Relaxed structures from a DFT study of the fcc Cu(111) / MnP-type PtSi(010) junction

They can include metastable forms and reference structures, such as a clean host or a free molecule. Learned potentials proposed many of the starting structures, and made any amorphous part.

The stack (Cu120Pt56Si56), relaxed in r2SCAN under constraints:
232
Lattice="11.1272 0 0 -5.4186 11.9796 0 0 0 35" pbc="T T F"
Cu 9.542 0.124 6.5
Cu 5.144 0.623 6.5
Cu 0.745 1.123 6.5
Cu 7.474 1.622 6.5
Cu 3.075 2.121 6.5
Cu 9.804 2.62 6.5
Cu 5.406 3.119 6.5
Cu 1.007 3.618 6.5
Cu 7.736 4.118 6.5
Cu 3.337 4.617 6.5
Cu -1.061 5.116 6.5
Cu 5.668 5.615 6.5
Cu 1.269 6.114 6.5
Cu 7.998 6.613 6.5
Cu 3.6 7.112 6.5
Cu -0.799 7.612 6.5
Cu 5.93 8.111 6.5
Cu 1.531 8.61 6.5
Cu -2.867 9.109 6.5
Cu 3.862 9.608 6.5
Cu -0.537 10.107 6.5
Cu 6.192 10.607 6.5
Cu 1.793 11.106 6.5
Cu -2.605 11.605 6.5
Cu 8.1 0.299 8.562
Cu 3.701 0.798 8.562
Cu 10.43 1.297 8.562
Cu 6.032 1.797 8.562
Cu 1.633 2.296 8.562
Cu 8.362 2.795 8.562
Cu 3.963 3.294 8.562
Cu -0.435 3.793 8.562
Cu 6.294 4.292 8.562
Cu 1.895 4.791 8.562
Cu 8.624 5.291 8.562
Cu 4.225 5.79 8.562
Cu -0.173 6.289 8.562
Cu 6.556 6.788 8.562
Cu 2.157 7.287 8.562
Cu -2.241 7.786 8.562
Cu 4.487 8.286 8.562
Cu 0.089 8.785 8.562
Cu 6.818 9.284 8.562
Cu 2.419 9.783 8.562
Cu -1.979 10.282 8.562
Cu 4.749 10.781 8.562
Cu 0.351 11.28 8.562
Cu -4.048 11.78 8.562
Cu 6.66 0.466 10.585
Cu 2.246 0.957 10.6
Cu 9.004 1.471 10.616
Cu 4.582 1.968 10.567
Cu 0.188 2.471 10.63
Cu 6.928 2.974 10.587
Cu 2.509 3.475 10.587
Cu 9.263 3.963 10.625
Cu 4.842 4.479 10.591
Cu 0.454 4.973 10.614
Cu 7.188 5.465 10.616
Cu 2.767 5.978 10.608
Cu -1.616 6.465 10.634
Cu 5.106 6.967 10.618
Cu 0.694 7.471 10.649
Cu 7.435 7.953 10.648
Cu 3.026 8.462 10.638
Cu -1.374 8.941 10.64
Cu 5.369 9.45 10.643
Cu 0.966 9.946 10.613
Cu -3.435 10.433 10.633
Cu 3.311 10.95 10.615
Cu -1.106 11.441 10.594
Cu 5.64 11.94 10.625
Cu 5.2 0.662 12.587
Cu 7.543 1.654 12.617
Cu 3.124 2.146 12.594
Cu 5.465 3.14 12.584
Cu 3.384 4.658 12.631
Cu 5.748 5.624 12.649
Cu 1.864 11.11 12.634
Cu 9.622 0.149 12.681
Cu 0.792 1.14 12.674
Cu 9.877 2.621 12.736
Cu 1.09 3.661 12.677
Cu 7.827 4.107 12.658
Cu -0.967 5.138 12.682
Cu 1.323 6.151 12.694
Cu 8.093 6.628 12.711
Cu 3.667 7.129 12.68
Cu 5.98 8.124 12.722
Cu 1.566 8.659 12.747
Cu 3.902 9.62 12.704
Cu -0.499 10.107 12.653
Cu 6.256 10.604 12.729
Cu -2.55 11.618 12.653
Cu -0.761 7.651 12.775
Cu -2.837 9.107 12.758
Cu 8.117 0.348 14.604
Cu 3.779 0.856 14.643
Cu 6.084 1.839 14.639
Cu 4.015 3.285 14.583
Cu 6.368 4.238 14.648
Cu 0.374 11.336 14.552
Cu 1.711 2.322 14.674
Cu -0.315 3.771 14.737
Cu 8.688 5.22 14.68
Cu 4.347 5.782 14.691
Cu 6.626 6.757 14.706
Cu 2.256 7.334 14.703
Cu -1.95 10.323 14.719
Cu 4.773 10.81 14.719
Cu -3.943 11.793 14.715
Cu 1.988 4.815 14.797
Cu -0.155 6.362 14.778
Cu 4.5 8.291 14.801
Cu 10.534 1.266 14.932
Cu 8.451 2.738 14.885
Cu 2.461 9.867 14.919
Cu -2.206 7.865 15.038
Cu 0.177 8.838 14.962
Cu 6.797 9.276 14.952
Si 7.011 1.5 16.728
Si 1.374 1.444 16.765
Si -1.502 3.677 16.761
Si 4.192 3.755 16.775
Si 1.232 7.479 16.757
Si 7.066 7.65 16.793
Si -1.259 9.528 16.8
Si 4.269 9.567 16.774
Pt 0.385 5.179 17.005
Pt 6.022 5.365 16.974
Pt 3.148 5.998 16.994
Pt -5.009 11.178 17.025
Pt 0.576 11.197 17.039
Pt -2.217 11.811 16.99
Pt 3.367 11.841 17.019
Pt -2.333 5.971 17.098
Pt 5.912 2.899 18.537
Si 4.902 0.617 18.572
Si 10.477 0.603 18.623
Pt 3.135 2.276 18.566
Pt 8.692 2.276 18.595
Pt 0.36 2.845 18.611
Si 2.153 4.543 18.582
Si 7.683 4.562 18.618
Si 4.932 6.611 18.625
Pt 0.442 8.845 18.637
Pt 5.991 8.862 18.642
Si -0.58 6.586 18.665
Pt -2.342 8.292 18.691
Pt 3.196 8.293 18.67
Si -3.319 10.539 18.661
Si 2.257 10.537 18.654
Si 1.333 1.572 20.412
Si 6.882 1.589 20.377
Si -1.426 3.573 20.408
Si 4.136 3.568 20.388
Pt 5.912 5.224 20.431
Pt 3.149 5.891 20.434
Si 1.403 7.543 20.439
Si 6.949 7.544 20.434
Si 4.208 9.589 20.441
Pt 0.44 11.239 20.417
Pt 0.366 5.215 20.452
Pt -2.419 5.898 20.462
Si -1.344 9.6 20.456
Pt 6 11.222 20.451
Pt -2.332 11.916 20.457
Pt 3.222 11.916 20.464
Si 4.917 0.592 22.232
Si 10.473 0.595 22.241
Pt 3.165 2.254 22.225
Pt 8.723 2.255 22.237
Pt 0.388 2.906 22.229
Pt 5.948 2.905 22.215
Si 2.173 4.562 22.241
Si 7.724 4.562 22.242
Si -0.588 6.573 22.239
Si 4.974 6.571 22.237
Pt -2.33 8.24 22.248
Pt 3.233 8.237 22.237
Pt 0.459 8.904 22.232
Pt 6.022 8.898 22.243
Si -3.327 10.562 22.241
Si 2.233 10.564 22.241
Si 1.336 1.573 24.041
Si 6.899 1.573 24.041
Si -1.414 3.58 24.041
Si 4.15 3.58 24.041
Pt 0.362 5.232 24.041
Pt 5.925 5.232 24.041
Pt -2.414 5.908 24.041
Pt 3.149 5.908 24.041
Si 1.408 7.563 24.041
Si 6.972 7.563 24.041
Si -1.341 9.57 24.041
Si 4.222 9.57 24.041
Pt 0.434 11.222 24.041
Pt 5.998 11.222 24.041
Pt -2.342 11.898 24.041
Pt 3.222 11.898 24.041
Si 4.916 0.587 25.849
Si 10.48 0.587 25.849
Pt 3.175 2.242 25.849
Pt 8.739 2.242 25.849
Pt 0.399 2.918 25.849
Pt 5.963 2.918 25.849
Si 2.175 4.569 25.849
Si 7.738 4.569 25.849
Si -0.575 6.577 25.849
Si 4.989 6.577 25.849
Pt -2.316 8.231 25.849
Pt 3.248 8.231 25.849
Pt 0.472 8.907 25.849
Pt 6.035 8.907 25.849
Si -3.316 10.559 25.849
Si 2.247 10.559 25.849
Si 1.336 1.573 27.656
Si 6.899 1.573 27.656
Si -1.414 3.58 27.656
Si 4.15 3.58 27.656
Pt 0.362 5.232 27.656
Pt 5.925 5.232 27.656
Pt -2.414 5.908 27.656
Pt 3.149 5.908 27.656
Si 1.408 7.563 27.656
Si 6.972 7.563 27.656
Si -1.341 9.57 27.656
Si 4.222 9.57 27.656
Pt 0.434 11.222 27.656
Pt 5.998 11.222 27.656
Pt -2.342 11.898 27.656
Pt 3.222 11.898 27.656

The stack (Cu120Pt56Si56), relaxed in r2SCAN under constraints:
232
Lattice="11.1272 0 0 -5.4186 11.9796 0 0 0 35" pbc="T T F"
Cu 9.542 0.124 6.5
Cu 5.144 0.623 6.5
Cu 0.745 1.123 6.5
Cu 7.474 1.622 6.5
Cu 3.075 2.121 6.5
Cu 9.804 2.62 6.5
Cu 5.406 3.119 6.5
Cu 1.007 3.618 6.5
Cu 7.736 4.118 6.5
Cu 3.337 4.617 6.5
Cu -1.061 5.116 6.5
Cu 5.668 5.615 6.5
Cu 1.269 6.114 6.5
Cu 7.998 6.613 6.5
Cu 3.6 7.112 6.5
Cu -0.799 7.612 6.5
Cu 5.93 8.111 6.5
Cu 1.531 8.61 6.5
Cu -2.867 9.109 6.5
Cu 3.862 9.608 6.5
Cu -0.537 10.107 6.5
Cu 6.192 10.607 6.5
Cu 1.793 11.106 6.5
Cu -2.605 11.605 6.5
Cu 8.1 0.299 8.562
Cu 3.701 0.798 8.562
Cu 10.43 1.297 8.562
Cu 6.032 1.797 8.562
Cu 1.633 2.296 8.562
Cu 8.362 2.795 8.562
Cu 3.963 3.294 8.562
Cu -0.435 3.793 8.562
Cu 6.294 4.292 8.562
Cu 1.895 4.791 8.562
Cu 8.624 5.291 8.562
Cu 4.225 5.79 8.562
Cu -0.173 6.289 8.562
Cu 6.556 6.788 8.562
Cu 2.157 7.287 8.562
Cu -2.241 7.786 8.562
Cu 4.487 8.286 8.562
Cu 0.089 8.785 8.562
Cu 6.818 9.284 8.562
Cu 2.419 9.783 8.562
Cu -1.979 10.282 8.562
Cu 4.749 10.781 8.562
Cu 0.351 11.28 8.562
Cu -4.048 11.78 8.562
Cu 6.657 0.467 10.637
Cu 2.243 0.957 10.591
Cu 8.986 1.459 10.634
Cu 4.592 1.964 10.591
Cu 0.181 2.46 10.593
Cu 6.941 2.964 10.607
Cu 2.516 3.47 10.577
Cu 9.26 3.967 10.606
Cu 4.87 4.466 10.586
Cu 0.442 4.972 10.593
Cu 7.198 5.473 10.624
Cu 2.784 5.97 10.588
Cu -1.631 6.476 10.649
Cu 5.116 6.966 10.628
Cu 0.698 7.472 10.617
Cu 3.038 8.459 10.637
Cu -1.362 8.956 10.625
Cu 5.369 9.441 10.644
Cu 0.969 9.96 10.624
Cu -3.434 10.442 10.62
Cu 3.301 10.941 10.639
Cu -1.102 11.451 10.617
Cu 5.623 11.931 10.627
Cu 7.435 7.947 10.66
Cu 0.772 1.135 12.647
Cu 3.121 2.13 12.589
Cu 5.508 3.108 12.611
Cu 1.066 3.648 12.608
Cu 3.435 4.634 12.586
Cu 1.347 6.139 12.62
Cu 9.576 0.129 12.713
Cu 5.176 0.661 12.681
Cu 7.535 1.62 12.711
Cu 9.884 2.643 12.672
Cu 7.844 4.15 12.658
Cu -0.998 5.152 12.673
Cu 5.767 5.638 12.658
Cu 3.673 7.12 12.684
Cu -0.733 7.662 12.734
Cu 1.577 8.639 12.689
Cu -2.803 9.107 12.694
Cu 3.938 9.592 12.734
Cu -0.482 10.125 12.679
Cu 6.265 10.611 12.704
Cu 1.857 11.123 12.715
Cu -2.572 11.65 12.666
Cu 8.065 6.633 12.816
Cu 5.985 8.1 12.759
Cu 4.046 3.262 14.545
Cu 1.666 2.318 14.608
Cu 6.353 4.257 14.598
Cu 2.042 4.802 14.603
Cu -1.999 10.383 14.641
Cu 8.442 2.802 14.68
Cu -0.314 3.803 14.708
Cu 4.301 5.741 14.676
Cu -0.022 6.315 14.672
Cu 2.208 7.283 14.694
Cu 6.865 9.257 14.749
Cu 2.502 9.804 14.745
Cu 4.833 10.778 14.739
Cu 0.36 11.347 14.67
Cu 3.718 0.888 14.81
Cu 10.435 1.332 14.761
Cu -4.036 11.875 14.789
Cu 8.128 0.314 14.949
Cu 6.102 1.793 14.863
Cu 8.717 5.295 14.878
Cu -2.067 7.778 14.932
Cu 4.527 8.193 14.939
Cu 0.171 8.869 14.907
Cu 6.66 6.773 15.036
Si 4.804 0.105 16.755
Si 10.453 0.141 16.769
Si 7.588 2.25 16.789
Si 2.192 2.293 16.8
Si -0.793 6.095 16.788
Si 5.003 6.285 16.795
Si -3.446 8.217 16.797
Si 2.182 8.284 16.76
Pt -1.678 3.816 16.997
Pt 3.963 4.015 16.978
Pt 1.099 4.545 16.971
Pt -1.561 9.785 17.032
Pt 1.23 10.54 17.009
Pt 6.732 4.576 17.065
Pt 4.026 9.86 17.051
Pt -4.319 10.496 17.056
Pt 1.063 0.915 18.619
Pt 6.597 0.923 18.636
Pt 3.843 1.536 18.554
Pt 9.4 1.486 18.603
Si 0.075 3.172 18.602
Si 5.619 3.209 18.622
Si 2.842 5.243 18.611
Pt 1.111 6.915 18.613
Pt -1.644 7.464 18.648
Pt 3.902 7.502 18.636
Si 0.162 9.165 18.626
Si -2.589 11.22 18.607
Si 2.945 11.227 18.635
Si 8.462 5.213 18.656
Pt 6.702 6.915 18.684
Si 5.705 9.17 18.673
Si 4.8 0.214 20.398
Si 10.367 0.202 20.414
Si 2.054 2.215 20.415
Si 7.615 2.216 20.425
Pt -1.719 3.849 20.449
Pt 3.831 3.863 20.422
Pt 1.067 4.535 20.44
Si -0.677 6.178 20.437
Si 4.863 6.183 20.426
Si 2.119 8.207 20.417
Pt -1.646 9.865 20.436
Pt 6.624 4.539 20.473
Si -3.426 8.223 20.454
Pt 3.901 9.856 20.454
Pt -4.426 10.539 20.472
Pt 1.131 10.533 20.451
Pt 1.08 0.887 22.239
Pt 6.638 0.884 22.242
Pt 3.863 1.54 22.219
Pt 9.431 1.538 22.232
Si 0.083 3.197 22.242
Si 5.637 3.196 22.244
Si 2.892 5.205 22.235
Si 8.458 5.208 22.24
Pt 1.151 6.872 22.229
Pt -1.623 7.533 22.235
Pt 3.937 7.526 22.243
Si 0.153 9.192 22.244
Si 5.71 9.19 22.246
Si -2.592 11.203 22.239
Si 2.964 11.204 22.245
Pt 6.713 6.874 22.25
Si 4.814 0.205 24.043
Si 10.378 0.205 24.043
Si 2.064 2.213 24.043
Si 7.628 2.213 24.043
Pt -1.723 3.864 24.043
Pt 3.84 3.864 24.043
Pt 1.064 4.54 24.043
Pt 6.628 4.54 24.043
Si -0.677 6.195 24.043
Si 4.887 6.195 24.043
Si -3.427 8.203 24.043
Si 2.137 8.203 24.043
Pt -1.651 9.854 24.043
Pt 3.913 9.854 24.043
Pt -4.427 10.53 24.043
Pt 1.137 10.53 24.043
Pt 1.09 0.874 25.85
Pt 6.653 0.874 25.85
Pt 3.877 1.55 25.85
Pt 9.441 1.55 25.85
Si 0.09 3.202 25.85
Si 5.653 3.202 25.85
Si 2.903 5.209 25.85
Si 8.467 5.209 25.85
Pt 1.162 6.864 25.85
Pt 6.726 6.864 25.85
Pt -1.614 7.54 25.85
Pt 3.95 7.54 25.85
Si 0.162 9.191 25.85
Si 5.726 9.191 25.85
Si -2.588 11.199 25.85
Si 2.976 11.199 25.85
Si 4.814 0.205 27.657
Si 10.378 0.205 27.657
Si 2.064 2.213 27.657
Si 7.628 2.213 27.657
Pt -1.723 3.864 27.657
Pt 3.84 3.864 27.657
Pt 1.064 4.54 27.657
Pt 6.628 4.54 27.657
Si -0.677 6.195 27.657
Si 4.887 6.195 27.657
Si -3.427 8.203 27.657
Si 2.137 8.203 27.657
Pt -1.651 9.854 27.657
Pt 3.913 9.854 27.657
Pt -4.427 10.53 27.657
Pt 1.137 10.53 27.657

The stack (Cu120Pt56Si56), relaxed in r2SCAN under constraints:
232
Lattice="11.1272 0 0 -5.4186 11.9796 0 0 0 35" pbc="T T F"
Cu 9.542 0.124 6.5
Cu 5.144 0.623 6.5
Cu 0.745 1.123 6.5
Cu 7.474 1.622 6.5
Cu 3.075 2.121 6.5
Cu 9.804 2.62 6.5
Cu 5.406 3.119 6.5
Cu 1.007 3.618 6.5
Cu 7.736 4.118 6.5
Cu 3.337 4.617 6.5
Cu -1.061 5.116 6.5
Cu 5.668 5.615 6.5
Cu 1.269 6.114 6.5
Cu 7.998 6.613 6.5
Cu 3.6 7.112 6.5
Cu -0.799 7.612 6.5
Cu 5.93 8.111 6.5
Cu 1.531 8.61 6.5
Cu -2.867 9.109 6.5
Cu 3.862 9.608 6.5
Cu -0.537 10.107 6.5
Cu 6.192 10.607 6.5
Cu 1.793 11.106 6.5
Cu -2.605 11.605 6.5
Cu 8.1 0.299 8.562
Cu 3.701 0.798 8.562
Cu 10.43 1.297 8.562
Cu 6.032 1.797 8.562
Cu 1.633 2.296 8.562
Cu 8.362 2.795 8.562
Cu 3.963 3.294 8.562
Cu -0.435 3.793 8.562
Cu 6.294 4.292 8.562
Cu 1.895 4.791 8.562
Cu 8.624 5.291 8.562
Cu 4.225 5.79 8.562
Cu -0.173 6.289 8.562
Cu 6.556 6.788 8.562
Cu 2.157 7.287 8.562
Cu -2.241 7.786 8.562
Cu 4.487 8.286 8.562
Cu 0.089 8.785 8.562
Cu 6.818 9.284 8.562
Cu 2.419 9.783 8.562
Cu -1.979 10.282 8.562
Cu 4.749 10.781 8.562
Cu 0.351 11.28 8.562
Cu -4.048 11.78 8.562
Cu 2.241 0.976 10.641
Cu 8.965 1.455 10.638
Cu 4.582 1.964 10.645
Cu 0.18 2.462 10.613
Cu 6.905 2.947 10.632
Cu 2.526 3.465 10.617
Cu 9.235 3.957 10.593
Cu 4.854 4.455 10.624
Cu 0.457 4.961 10.585
Cu 7.168 5.453 10.598
Cu 2.8 5.967 10.618
Cu -1.622 6.464 10.568
Cu 5.108 6.967 10.632
Cu 0.722 7.469 10.592
Cu 7.43 7.972 10.588
Cu 3.056 8.457 10.631
Cu -1.363 8.973 10.597
Cu 5.373 9.468 10.615
Cu 0.982 9.959 10.622
Cu -3.439 10.472 10.611
Cu 3.303 10.958 10.636
Cu -1.099 11.46 10.623
Cu 5.615 11.965 10.648
Cu 6.647 0.466 10.652
Cu 9.839 2.625 12.65
Cu 1.079 3.626 12.633
Cu 7.79 4.135 12.647
Cu -1 5.157 12.585
Cu 1.34 6.15 12.62
Cu 8.047 6.644 12.592
Cu -0.739 7.635 12.594
Cu -2.823 9.154 12.639
Cu 5.19 0.642 12.729
Cu 0.777 1.175 12.745
Cu 3.115 2.135 12.711
Cu 5.469 3.124 12.729
Cu 3.419 4.647 12.68
Cu 5.713 5.638 12.673
Cu 6.01 8.161 12.679
Cu 1.618 8.604 12.674
Cu 3.949 9.634 12.688
Cu -0.456 10.119 12.662
Cu 6.242 10.647 12.696
Cu 1.886 11.123 12.719
Cu -2.539 11.624 12.688
Cu 9.577 0.17 12.77
Cu 7.501 1.626 12.759
Cu 3.671 7.118 12.75
Cu -0.409 3.845 14.551
Cu 1.913 4.839 14.603
Cu -2.421 5.353 14.629
Cu -0.118 6.326 14.644
Cu -2.191 7.78 14.592
Cu 8.388 2.849 14.72
Cu 3.988 3.332 14.72
Cu 6.405 4.317 14.71
Cu 6.636 6.825 14.667
Cu 4.613 8.274 14.749
Cu 0.158 8.73 14.677
Cu 2.477 9.717 14.699
Cu -1.857 10.279 14.701
Cu 0.422 11.263 14.717
Cu -3.959 11.832 14.7
Cu 3.707 0.811 14.823
Cu -4.213 9.319 14.812
Cu 4.759 10.865 14.773
Cu 6.006 1.807 14.95
Cu 1.676 2.381 14.921
Cu 2.25 7.233 14.912
Cu 8.133 0.398 15.032
Cu -0.615 1.362 14.955
Cu 4.337 5.764 14.95
Si 0.828 6.067 16.739
Si 0.455 0.052 16.76
Si 6.29 0.216 16.796
Si 3.495 2.136 16.78
Si 9.111 2.105 16.803
Si 6.307 5.995 16.772
Si 3.425 8.233 16.766
Si -1.998 8.317 16.769
Pt -0.192 3.79 17.043
Pt 5.342 3.751 17.024
Pt 2.597 4.417 17.023
Pt 8.137 4.381 16.99
Pt 5.317 9.729 17.011
Pt -0.17 9.914 16.988
Pt -3.044 10.558 17
Pt 2.601 10.523 17.103
Pt -0.278 7.453 18.55
Pt -0.327 1.424 18.637
Pt 5.222 1.436 18.645
Si -1.294 5.174 18.577
Si 4.288 5.156 18.627
Pt -3.054 6.835 18.559
Pt 2.507 6.833 18.602
Pt 5.3 7.398 18.62
Si -4.039 9.099 18.583
Si 1.491 9.117 18.628
Si -1.26 11.167 18.632
Pt 2.425 0.872 18.674
Pt 8.016 0.868 18.69
Si 1.484 3.117 18.659
Si 7.034 3.114 18.661
Si 4.355 11.141 18.668
Si 0.632 0.121 20.44
Si 6.179 0.121 20.436
Si 3.438 2.166 20.443
Pt -0.334 3.815 20.42
Si 0.692 6.143 20.382
Si 6.272 6.127 20.416
Si -2.054 8.123 20.386
Si 3.515 8.129 20.412
Pt -0.281 9.78 20.438
Pt -3.043 10.446 20.434
Si 9.012 2.175 20.455
Pt 5.228 3.798 20.454
Pt 2.451 4.492 20.469
Pt 8.023 4.492 20.455
Pt 5.302 9.773 20.456
Pt 2.518 10.454 20.465
Pt 2.464 0.813 22.238
Pt 8.028 0.818 22.248
Pt -0.311 1.479 22.233
Pt 5.253 1.473 22.244
Si 1.461 3.139 22.242
Si 7.03 3.138 22.241
Si -1.274 5.147 22.233
Si 4.284 5.152 22.242
Pt -3.023 6.81 22.222
Pt 2.535 6.812 22.238
Pt -0.24 7.459 22.219
Pt 5.328 7.462 22.232
Si -4.017 9.118 22.241
Si 1.534 9.118 22.243
Si -1.217 11.128 22.24
Si 4.35 11.129 22.241
Si 0.638 0.139 24.041
Si 6.201 0.139 24.041
Si 3.452 2.146 24.041
Si 9.015 2.146 24.041
Pt -0.336 3.797 24.041
Pt 5.227 3.797 24.041
Pt 2.451 4.474 24.041
Pt 8.015 4.474 24.041
Si 0.71 6.128 24.041
Si 6.274 6.128 24.041
Si -2.04 8.136 24.041
Si 3.524 8.136 24.041
Pt -0.264 9.787 24.041
Pt 5.3 9.787 24.041
Pt -3.04 10.463 24.041
Pt 2.524 10.463 24.041
Pt 2.477 0.807 25.848
Pt 8.041 0.807 25.848
Pt -0.299 1.483 25.848
Pt 5.265 1.483 25.848
Si 1.477 3.135 25.848
Si 7.04 3.135 25.848
Si -1.273 5.142 25.848
Si 4.291 5.142 25.848
Pt -3.014 6.797 25.848
Pt 2.549 6.797 25.848
Pt -0.226 7.473 25.848
Pt 5.337 7.473 25.848
Si -4.014 9.124 25.848
Si 1.549 9.124 25.848
Si -1.201 11.132 25.848
Si 4.363 11.132 25.848
Si 0.638 0.139 27.655
Si 6.201 0.139 27.655
Si 3.452 2.146 27.655
Si 9.015 2.146 27.655
Pt -0.336 3.797 27.655
Pt 5.227 3.797 27.655
Pt 2.451 4.474 27.655
Pt 8.015 4.474 27.655
Si 0.71 6.128 27.655
Si 6.274 6.128 27.655
Si -2.04 8.136 27.655
Si 3.524 8.136 27.655
Pt -0.264 9.787 27.655
Pt 5.3 9.787 27.655
Pt -3.04 10.463 27.655
Pt 2.524 10.463 27.655
